Relaxed surfaces of Cu2Ti4O9 (C2/m)

Miller indices refer to the conventional cell with roughly a = 18.4 Å, b = 3.8 Å, c = 12.1 Å, beta = 105.5°. A slab's termination, or an adsorbate's site, needn't be the most stable one. Unless it was free, the lattice is the bulk crystal's, which may come from another functional.

A (010) slab (16 Cu, 72 O and 32 Ti atoms), relaxed in r2SCAN with the first 30 atoms held:
120
Lattice="12.2387 0 0 5.3666 17.6537 0 0 0 20.2927" pbc="T T F"
O 10.992 5.917 5.791
O 13.836 6.6 5.792
O 3.771 11.052 5.795
O 6.614 11.739 5.788
O 8.071 5.512 5.895
O 4.365 7.363 5.859
Cu 10.846 7.736 5.917
Cu 13.498 8.443 5.856
Cu 4.11 9.208 5.857
Cu 6.761 9.92 5.917
O 13.245 10.288 5.859
O 9.533 12.143 5.895
O 6.972 8.144 6.005
O 10.633 9.512 6.002
O 8.749 2.801 6.111
O 11.524 3.48 6.131
O 2.167 4.155 6.128
O 5.078 4.901 6.091
O 12.528 12.752 6.09
O 15.439 13.498 6.127
O 6.083 14.174 6.132
O 8.856 14.853 6.111
Ti 9.499 4.394 6.154
Ti 12.609 5.08 6.158
Ti 3.395 5.862 6.161
Ti 6.478 6.5 6.167
Ti 11.124 11.156 6.167
Ti 14.21 11.791 6.161
Ti 4.995 12.573 6.158
Ti 8.104 13.261 6.154
O 7.681 0.617 7.834
O 9.923 17.034 7.836
Cu 4.266 1.118 7.917
O 10.395 1.434 7.928
O 1.067 2.138 7.902
Ti 8.354 2.184 7.856
Ti 11.509 2.819 7.872
O 4.033 2.904 7.884
O 6.799 3.294 7.897
Ti 2.338 3.542 7.855
Ti 5.431 4.335 7.889
Ti 12.178 13.329 7.88
Ti 15.276 14.105 7.86
O 10.807 14.364 7.897
O 13.575 14.744 7.903
Ti 6.097 14.84 7.868
Ti 9.246 15.469 7.858
O 16.532 15.518 7.901
O 7.206 16.227 7.914
Cu 13.341 16.532 7.926
Cu 1.577 0.377 7.978
O 9.828 4.159 7.984
O 12.735 4.803 7.981
O 3.346 5.478 7.987
O 6.261 6.159 8.001
O 11.34 11.505 7.999
O 14.257 12.162 7.988
O 4.872 12.852 7.982
O 7.775 13.505 7.983
Cu 16.025 17.281 7.985
O 8.649 2.693 9.749
O 8.935 14.975 9.746
O 11.563 3.327 9.782
O 2.166 3.985 9.792
O 5.062 4.653 9.796
Cu 13.447 8.479 9.845
O 12.499 12.953 9.797
O 15.423 13.656 9.785
O 6.043 14.344 9.779
Ti 9.47 4.539 9.899
Ti 12.59 5.246 9.949
O 8.081 5.541 9.933
O 10.898 5.919 9.926
O 13.823 6.67 9.902
O 4.467 7.355 9.911
Cu 10.822 7.73 9.942
Cu 4.118 9.147 9.85
O 13.121 10.286 9.914
O 3.819 10.959 9.901
Ti 14.273 11.658 9.946
O 6.724 11.763 9.943
O 9.539 12.146 9.935
Ti 5.086 12.382 9.941
Ti 8.086 13.1 9.909
Ti 3.376 5.946 9.954
Ti 6.46 6.628 10
Ti 11.142 11.148 10.01
O 7.095 8.207 10.106
Cu 8.69 8.982 10.073
O 10.437 9.5 10.072
Ti 8.439 2.248 11.512
Ti 9.149 15.403 11.501
O 7.885 0.622 11.608
Ti 11.49 2.907 11.564
Ti 2.297 3.626 11.585
Ti 5.424 4.289 11.596
Ti 12.199 13.397 11.594
Ti 15.331 13.989 11.568
Ti 6.097 14.759 11.562
O 9.713 17.025 11.609
O 9.844 3.886 11.696
O 12.755 4.614 11.694
O 3.328 5.279 11.686
O 14.284 12.349 11.669
O 4.859 13.054 11.699
O 7.757 13.783 11.7
Cu 4.114 1.118 11.777
O 6.082 5.933 11.756
O 11.514 11.73 11.758
Cu 13.487 16.526 11.773
Cu 1.449 0.386 11.865
O 10.467 1.436 11.86
O 6.862 3.237 11.877
O 10.757 14.42 11.854
O 7.128 16.228 11.866
Cu 16.144 17.277 11.85
O 1.048 2.185 11.985
O 3.952 2.902 12.036
O 13.657 14.736 12.024
O 16.539 15.479 11.957

A (010) slab with H2O added as an adsorbate (16 Cu, 2 H, 73 O and 32 Ti atoms), relaxed in r2SCAN with the first 30 atoms held:
123
Lattice="12.2387 0 0 5.3666 17.6537 0 0 0 20.2927" pbc="T T F"
O 10.992 5.917 5.791
O 13.836 6.6 5.792
O 3.771 11.052 5.795
O 6.614 11.739 5.788
O 8.071 5.512 5.895
O 4.365 7.363 5.859
Cu 10.846 7.736 5.917
Cu 13.498 8.443 5.856
Cu 4.11 9.208 5.857
Cu 6.761 9.92 5.917
O 13.245 10.288 5.859
O 9.533 12.143 5.895
O 6.972 8.144 6.005
O 10.633 9.512 6.002
O 8.749 2.801 6.111
O 11.524 3.48 6.131
O 2.167 4.155 6.128
O 5.078 4.901 6.091
O 12.528 12.752 6.09
O 15.439 13.498 6.127
O 6.083 14.174 6.132
O 8.856 14.853 6.111
Ti 9.499 4.394 6.154
Ti 12.609 5.08 6.158
Ti 3.395 5.862 6.161
Ti 6.478 6.5 6.167
Ti 11.124 11.156 6.167
Ti 14.21 11.791 6.161
Ti 4.995 12.573 6.158
Ti 8.104 13.261 6.154
O 7.663 0.582 7.755
Ti 8.336 2.145 7.82
O 9.915 17.03 7.841
Cu 4.258 1.113 7.927
O 1.055 2.159 7.948
O 4.027 2.899 7.899
Ti 11.495 2.869 7.938
O 6.78 3.261 7.85
Ti 2.339 3.542 7.863
Ti 5.434 4.323 7.872
Ti 12.172 13.314 7.889
Ti 15.278 14.1 7.863
O 10.806 14.359 7.904
O 13.577 14.725 7.912
Ti 6.09 14.839 7.874
Ti 9.245 15.463 7.86
O 16.53 15.524 7.914
O 7.196 16.23 7.935
Cu 13.338 16.507 7.898
Cu 1.561 0.388 8.015
O 10.409 1.457 7.971
O 9.848 4.172 7.986
O 12.71 4.83 7.998
O 3.354 5.478 7.982
O 6.279 6.147 7.988
O 11.332 11.494 7.995
O 14.256 12.157 7.985
O 4.867 12.848 7.98
O 7.776 13.506 7.984
Cu 16.035 17.297 8.001
O 8.585 2.656 9.69
O 2.166 4.007 9.786
O 5.107 4.686 9.775
Cu 13.375 8.442 9.822
Cu 4.246 9.176 9.832
O 12.523 12.947 9.796
O 15.438 13.638 9.793
O 6.041 14.303 9.782
O 8.949 14.961 9.755
O 11.543 3.426 9.882
Ti 9.481 4.455 9.921
Ti 12.54 5.258 9.91
O 8.107 5.5 9.913
Ti 3.389 5.971 9.936
O 13.829 6.657 9.864
O 4.496 7.362 9.903
Cu 6.92 9.913 9.932
O 13.118 10.256 9.892
O 3.779 10.958 9.882
O 6.729 11.714 9.916
Ti 14.221 11.652 9.933
O 9.52 12.139 9.929
Ti 5.026 12.369 9.946
Ti 8.115 13.118 9.898
O 10.886 5.939 10.037
Ti 6.53 6.584 9.966
Cu 10.673 7.732 10.002
O 7.176 8.164 10.033
Ti 11.111 11.05 9.99
O 10.438 9.483 10.067
Ti 8.288 2.178 11.439
O 7.708 0.55 11.471
Ti 2.346 3.569 11.547
Ti 9.167 15.36 11.525
Ti 5.395 4.345 11.581
Ti 12.184 13.324 11.598
Ti 15.299 13.957 11.586
Ti 6.103 14.737 11.563
Cu 1.449 0.384 11.733
O 9.683 3.76 11.667
O 3.44 5.248 11.657
O 6.145 5.939 11.747
O 14.265 12.32 11.678
O 4.85 12.985 11.683
O 7.756 13.764 11.71
Cu 13.398 16.475 11.7
O 9.724 16.979 11.669
Cu 4.126 1.073 11.783
O 10.272 1.287 11.844
O 1.035 2.185 11.769
Ti 11.35 2.703 11.757
O 12.979 4.835 11.799
O 11.508 11.686 11.761
O 7.098 16.223 11.811
O 6.774 3.191 11.863
O 10.745 14.377 11.872
Cu 16.034 17.154 11.859
O 3.956 2.855 12.013
O 13.648 14.709 12.026
O 16.542 15.398 12.018
H 12.413 4.682 12.6
O 11.584 3.469 13.473
H 10.769 3.805 13.859

A (010) slab with H2O added as an adsorbate (16 Cu, 2 H, 73 O and 32 Ti atoms), relaxed in r2SCAN with the first 30 atoms held:
123
Lattice="12.2387 0 0 5.3666 17.6537 0 0 0 20.2927" pbc="T T F"
O 10.992 5.917 5.791
O 13.836 6.6 5.792
O 3.771 11.052 5.795
O 6.614 11.739 5.788
O 8.071 5.512 5.895
O 4.365 7.363 5.859
Cu 10.846 7.736 5.917
Cu 13.498 8.443 5.856
Cu 4.11 9.208 5.857
Cu 6.761 9.92 5.917
O 13.245 10.288 5.859
O 9.533 12.143 5.895
O 6.972 8.144 6.005
O 10.633 9.512 6.002
O 8.749 2.801 6.111
O 11.524 3.48 6.131
O 2.167 4.155 6.128
O 5.078 4.901 6.091
O 12.528 12.752 6.09
O 15.439 13.498 6.127
O 6.083 14.174 6.132
O 8.856 14.853 6.111
Ti 9.499 4.394 6.154
Ti 12.609 5.08 6.158
Ti 3.395 5.862 6.161
Ti 6.478 6.5 6.167
Ti 11.124 11.156 6.167
Ti 14.21 11.791 6.161
Ti 4.995 12.573 6.158
Ti 8.104 13.261 6.154
O 7.655 0.581 7.76
Ti 8.336 2.142 7.826
O 9.905 17.03 7.85
Cu 4.247 1.115 7.925
O 10.393 1.439 7.932
O 1.056 2.134 7.921
Ti 11.502 2.835 7.895
O 4.022 2.904 7.893
O 6.776 3.259 7.856
Ti 2.322 3.538 7.855
Ti 5.428 4.317 7.872
Ti 12.178 13.311 7.892
Ti 15.284 14.092 7.871
O 10.813 14.357 7.902
O 13.586 14.724 7.912
Ti 6.096 14.818 7.885
Ti 9.246 15.457 7.863
O 16.539 15.511 7.932
O 7.199 16.212 7.948
Cu 13.34 16.505 7.876
Cu 1.566 0.367 8.006
O 9.825 4.155 7.996
O 12.716 4.811 7.988
O 3.346 5.493 7.978
O 6.289 6.136 7.994
O 11.348 11.488 7.997
O 14.262 12.158 7.986
O 4.876 12.847 7.978
O 7.784 13.501 7.981
Cu 16.035 17.282 8
O 8.559 2.623 9.711
O 11.537 3.375 9.817
O 2.168 3.999 9.765
O 5.075 4.693 9.777
Cu 13.357 8.436 9.84
Cu 4.256 9.169 9.815
O 12.541 12.952 9.799
O 15.46 13.626 9.807
O 6.061 14.282 9.802
O 8.96 14.941 9.757
Ti 9.486 4.429 9.916
Ti 3.362 5.993 9.915
O 13.804 6.651 9.906
O 4.502 7.359 9.889
Cu 6.939 9.88 9.911
O 13.143 10.258 9.894
O 3.781 10.944 9.861
O 6.755 11.681 9.87
Ti 14.237 11.657 9.932
O 9.546 12.104 9.918
Ti 5.052 12.336 9.936
Ti 8.143 13.088 9.894
Ti 12.551 5.218 9.988
O 8.097 5.437 9.96
Ti 6.519 6.562 9.974
Cu 10.694 7.688 10.032
O 7.191 8.13 10.038
Ti 11.139 11.033 9.996
O 10.85 5.879 10.073
O 10.498 9.45 10.085
Ti 8.228 2.327 11.497
Ti 2.304 3.599 11.542
Ti 9.189 15.386 11.516
O 10.867 1.145 11.552
Ti 11.537 2.713 11.612
Ti 5.297 4.377 11.588
Ti 12.201 13.341 11.6
Ti 15.321 13.92 11.607
Ti 6.158 14.648 11.596
O 9.757 17.008 11.601
O 9.701 3.628 11.731
O 12.85 4.614 11.731
O 3.395 5.28 11.652
O 14.285 12.313 11.694
O 4.897 12.905 11.672
O 7.793 13.677 11.702
Cu 1.556 0.29 11.819
Cu 4.143 1.104 11.792
O 1.158 2.104 11.848
O 6.11 5.945 11.758
O 11.529 11.7 11.761
Cu 16.29 17.024 11.794
O 6.665 3.185 11.858
O 10.77 14.39 11.885
O 7.198 16.123 11.903
O 8.089 0.677 11.995
O 13.696 14.734 12.008
Cu 13.62 16.555 11.952
O 3.924 2.888 12.074
O 16.62 15.271 12.146
H 12.036 4.193 13.538
O 11.496 3.397 13.686
H 10.593 3.731 13.777

A (010) slab (16 Cu, 72 O and 32 Ti atoms), relaxed in r2SCAN with the first 30 atoms held:
120
Lattice="12.2387 0 0 5.3666 17.6537 0 0 0 20.2927" pbc="T T F"
O 10.992 5.917 5.791
O 13.836 6.6 5.792
O 3.771 11.052 5.795
O 6.614 11.739 5.788
O 8.071 5.512 5.895
O 4.365 7.363 5.859
Cu 10.846 7.736 5.917
Cu 13.498 8.443 5.856
Cu 4.11 9.208 5.857
Cu 6.761 9.92 5.917
O 13.245 10.288 5.859
O 9.533 12.143 5.895
O 6.972 8.144 6.005
O 10.633 9.512 6.002
O 8.749 2.801 6.111
O 11.524 3.48 6.131
O 2.167 4.155 6.128
O 5.078 4.901 6.091
O 12.528 12.752 6.09
O 15.439 13.498 6.127
O 6.083 14.174 6.132
O 8.856 14.853 6.111
Ti 9.499 4.394 6.154
Ti 12.609 5.08 6.158
Ti 3.395 5.862 6.161
Ti 6.478 6.5 6.167
Ti 11.124 11.156 6.167
Ti 14.21 11.791 6.161
Ti 4.995 12.573 6.158
Ti 8.104 13.261 6.154
O 7.662 0.596 7.791
Ti 8.342 2.159 7.844
O 9.91 17.032 7.844
Cu 4.254 1.118 7.923
O 10.386 1.428 7.923
O 1.065 2.129 7.906
Ti 11.509 2.806 7.866
O 4.023 2.907 7.896
O 6.783 3.271 7.872
Ti 2.325 3.545 7.86
Ti 5.426 4.321 7.877
Ti 12.179 13.314 7.891
Ti 15.281 14.092 7.87
O 10.813 14.359 7.901
O 13.585 14.732 7.907
Ti 6.098 14.817 7.885
Ti 9.248 15.46 7.861
O 16.54 15.507 7.93
O 7.202 16.21 7.944
Cu 13.342 16.516 7.889
Cu 1.572 0.364 7.996
O 9.815 4.146 7.995
O 12.728 4.815 7.981
O 3.345 5.492 7.983
O 6.287 6.138 7.998
O 11.349 11.49 7.997
O 14.262 12.162 7.986
O 4.877 12.845 7.978
O 7.783 13.497 7.981
Cu 16.027 17.273 8.001
O 8.58 2.637 9.743
O 11.548 3.358 9.761
O 2.164 3.992 9.78
O 5.07 4.692 9.786
Cu 4.251 9.171 9.827
O 12.542 12.959 9.797
O 15.46 13.63 9.804
O 6.063 14.287 9.8
O 8.959 14.945 9.754
Ti 9.492 4.445 9.907
Ti 3.366 5.986 9.926
O 13.807 6.657 9.919
O 4.498 7.359 9.896
Cu 13.363 8.444 9.853
Cu 6.935 9.885 9.92
O 13.145 10.265 9.899
O 3.78 10.949 9.873
O 6.754 11.687 9.88
Ti 14.238 11.667 9.937
O 9.544 12.108 9.918
Ti 5.051 12.344 9.943
Ti 8.143 13.092 9.895
Ti 12.561 5.231 9.975
O 8.099 5.441 9.972
O 10.852 5.881 10.024
Ti 6.512 6.565 9.98
Cu 10.698 7.692 10.013
O 7.181 8.133 10.042
Ti 11.14 11.038 9.998
O 10.503 9.453 10.086
O 10.91 1.161 11.484
Ti 8.276 2.353 11.539
Ti 11.545 2.756 11.518
Ti 9.19 15.392 11.514
Ti 2.289 3.613 11.574
Ti 5.306 4.369 11.597
Ti 12.203 13.35 11.598
Ti 15.32 13.938 11.604
Ti 6.16 14.664 11.594
O 9.756 17.015 11.588
O 12.775 4.572 11.698
O 3.38 5.282 11.667
O 14.28 12.331 11.696
O 4.895 12.921 11.675
O 7.795 13.693 11.701
Cu 4.129 1.107 11.783
O 9.794 3.633 11.752
O 6.1 5.949 11.759
O 11.528 11.71 11.759
Cu 16.322 17.047 11.759
Cu 1.547 0.315 11.876
O 6.695 3.204 11.868
O 10.772 14.399 11.881
O 7.195 16.141 11.903
O 8.126 0.703 12.015
O 1.145 2.131 11.959
O 13.698 14.755 11.996
Cu 13.638 16.578 11.955
O 3.92 2.891 12.062
O 16.62 15.292 12.13
